Relaxed surfaces of Pd9Pt4Rh2Te30Cs2 (P-31m)

Miller indices refer to the conventional cell with roughly a = 7.0 Å, c = 29.5 Å. A slab's termination, or an adsorbate's site, needn't be the most stable one. Unless it was free, the lattice is the bulk crystal's, which may come from another functional.

A (0001) slab with OH added as an adsorbate (2 Cs, 1 H, 1 O, 9 Pd, 4 Pt, 2 Rh and 30 Te atoms), relaxed in r2SCAN with the first 25 atoms held:
49
Lattice="6.9952 0 0 -3.4976 6.058 0 0 0 45.8515" pbc="T T F"
Cs 3.498 2.019 6.941
Te -1.086 1.978 9.614
Te 2.328 4.129 9.614
Te -1.242 6.01 9.614
Pd 3.498 2.019 10.939
Rh 0 0 11.041
Pd 0 4.039 10.997
Te 4.686 0.015 12.335
Te 1.168 1.993 12.335
Te 4.639 4.05 12.335
Te 2.333 0.001 14.957
Te 5.827 2.02 14.957
Te 2.332 4.037 14.957
Pd 0 0 16.336
Pt 3.498 2.019 16.331
Pt 0 4.039 16.328
Te 1.174 2.036 17.715
Te -2.321 4.023 17.715
Te 1.147 6.057 17.715
Te 2.341 0.001 20.294
Te 5.824 2.026 20.294
Te 2.328 4.03 20.294
Pd 0 0 21.676
Pd 3.498 2.019 21.677
Pd 0 4.039 21.674
Te 4.655 0.002 23.049
Te -2.324 4.028 23.048
Te 1.162 2.028 23.072
Te -1.124 2.011 25.62
Te -1.118 6.043 25.647
Te 2.356 3.99 25.651
Pt 3.537 1.993 27.015
Pt 0.026 4.016 27.018
Pd -3.47 6.035 27.018
Te 1.172 2.001 28.427
Te -2.303 4.004 28.377
Te 1.184 6.041 28.378
Te -0.993 1.995 30.946
Te 2.346 0.002 31.051
Te 2.372 4.036 31.07
Pd 3.56 2.01 32.299
Rh 0.042 0.009 32.358
Pd 0.025 4.008 32.407
Te 4.723 0.024 33.692
Te 4.611 4.029 33.72
Te 1.168 1.946 33.808
H -0.568 0.984 35.56
O 0.115 1.631 35.792
Cs -0.167 4.289 36.609

A (0001) slab with O2H added as an adsorbate (2 Cs, 1 H, 2 O, 9 Pd, 4 Pt, 2 Rh and 30 Te atoms), relaxed in r2SCAN with the first 25 atoms held:
50
Lattice="6.9952 0 0 -3.4976 6.058 0 0 0 45.8515" pbc="T T F"
Cs 3.498 2.019 6.941
Te -1.086 1.978 9.614
Te 2.328 4.129 9.614
Te -1.242 6.01 9.614
Pd 3.498 2.019 10.939
Rh 0 0 11.041
Pd 0 4.039 10.997
Te 4.686 0.015 12.335
Te 1.168 1.993 12.335
Te 4.639 4.05 12.335
Te 2.333 0.001 14.957
Te 5.827 2.02 14.957
Te 2.332 4.037 14.957
Pd 0 0 16.336
Pt 3.498 2.019 16.331
Pt 0 4.039 16.328
Te 1.174 2.036 17.715
Te -2.321 4.023 17.715
Te 1.147 6.057 17.715
Te 2.341 0.001 20.294
Te 5.824 2.026 20.294
Te 2.328 4.03 20.294
Pd 0 0 21.676
Pd 3.498 2.019 21.677
Pd 0 4.039 21.674
Te 1.172 2.031 23.05
Te 1.159 6.055 23.049
Te 4.661 4.029 23.069
Te 2.403 0.002 25.646
Te -1.117 2.051 25.646
Te 2.395 4.032 25.614
Pd 0.05 0.007 27.013
Pt 3.548 2.028 27.014
Pt 0.061 4.049 27.012
Te 4.706 0.003 28.374
Te 1.216 2.038 28.376
Te -2.301 4.04 28.416
Te 2.502 4.049 30.931
Te -1.071 1.995 31.049
Te -1.115 6.018 31.057
Pd 0.084 4.013 32.333
Rh -3.425 6.019 32.346
Pd 3.557 2.021 32.358
Te 4.748 0.009 33.658
Te 1.192 1.96 33.72
Te 4.657 4.048 33.779
O 3.126 4.051 35.605
H 3.297 5.947 35.788
O 3.419 5.222 36.427
Cs 0.449 4.153 36.628

A (0001) slab with O2H added as an adsorbate (2 Cs, 1 H, 2 O, 9 Pd, 4 Pt, 2 Rh and 30 Te atoms), relaxed in r2SCAN with the first 25 atoms held:
50
Lattice="6.9952 0 0 -3.4976 6.058 0 0 0 45.8515" pbc="T T F"
Cs 3.498 2.019 6.941
Te -1.086 1.978 9.614
Te 2.328 4.129 9.614
Te -1.242 6.01 9.614
Pd 3.498 2.019 10.939
Rh 0 0 11.041
Pd 0 4.039 10.997
Te 4.686 0.015 12.335
Te 1.168 1.993 12.335
Te 4.639 4.05 12.335
Te 2.333 0.001 14.957
Te 5.827 2.02 14.957
Te 2.332 4.037 14.957
Pd 0 0 16.336
Pt 3.498 2.019 16.331
Pt 0 4.039 16.328
Te 1.174 2.036 17.715
Te -2.321 4.023 17.715
Te 1.147 6.057 17.715
Te 2.341 0.001 20.294
Te 5.824 2.026 20.294
Te 2.328 4.03 20.294
Pd 0 0 21.676
Pd 3.498 2.019 21.677
Pd 0 4.039 21.674
Te -2.325 4.028 23.048
Te 4.656 0.008 23.069
Te 1.167 2.028 23.05
Te 5.795 2.002 25.614
Te 2.3 4.011 25.647
Te -1.16 6.035 25.645
Pt 3.482 2.005 27.014
Pt -0.019 4.014 27.012
Pd 3.482 6.045 27.014
Te 4.652 0.007 28.418
Te 1.15 2.015 28.377
Te 4.657 4.019 28.374
Te 5.758 1.885 30.931
Te 2.274 4.034 31.063
Te -1.226 6.005 31.054
Pd -0.052 3.991 32.342
Rh 3.437 6.039 32.35
Pd 3.471 1.978 32.361
Te 1.137 1.963 33.692
Te 4.594 4.061 33.697
Te 4.703 0.01 33.786
O 5.495 1.324 35.594
H 3.808 2.195 35.77
O 4.34 1.689 36.411
Cs -0.255 3.703 36.626

A (0001) slab (2 Cs, 9 Pd, 4 Pt, 2 Rh and 30 Te atoms), relaxed in r2SCAN with the first 25 atoms held:
47
Lattice="6.9952 0 0 -3.4976 6.058 0 0 0 45.8515" pbc="T T F"
Cs 3.498 2.019 6.941
Te -1.086 1.978 9.614
Te 2.328 4.129 9.614
Te -1.242 6.01 9.614
Pd 3.498 2.019 10.939
Rh 0 0 11.041
Pd 0 4.039 10.997
Te 4.686 0.015 12.335
Te 1.168 1.993 12.335
Te 4.639 4.05 12.335
Te 2.333 0.001 14.957
Te 5.827 2.02 14.957
Te 2.332 4.037 14.957
Pd 0 0 16.336
Pt 3.498 2.019 16.331
Pt 0 4.039 16.328
Te 1.174 2.036 17.715
Te -2.321 4.023 17.715
Te 1.147 6.057 17.715
Te 2.341 0.001 20.294
Te 5.824 2.026 20.294
Te 2.328 4.03 20.294
Pd 0 0 21.676
Pd 3.498 2.019 21.677
Pd 0 4.039 21.674
Te 4.654 0.002 23.058
Te 1.172 2.03 23.057
Te -2.324 4.032 23.056
Te 2.361 0.016 25.629
Te -1.165 2.051 25.629
Te 2.333 4.038 25.629
Pd 0.015 0.021 27.008
Pt 3.511 2.04 27.011
Pt 0.015 4.059 27.01
Te 4.677 0.024 28.386
Te 1.185 2.047 28.382
Te -2.312 4.06 28.383
Te -1.145 2.012 31.011
Te 2.325 4.07 31.015
Te -1.194 6.046 31.011
Rh -0.001 0.007 32.303
Pd 3.495 2.025 32.349
Pd -0.003 4.046 32.407
Te 4.741 0.059 33.734
Te 1.168 1.935 33.733
Te 4.582 4.09 33.736
Cs 0.012 4.061 36.411
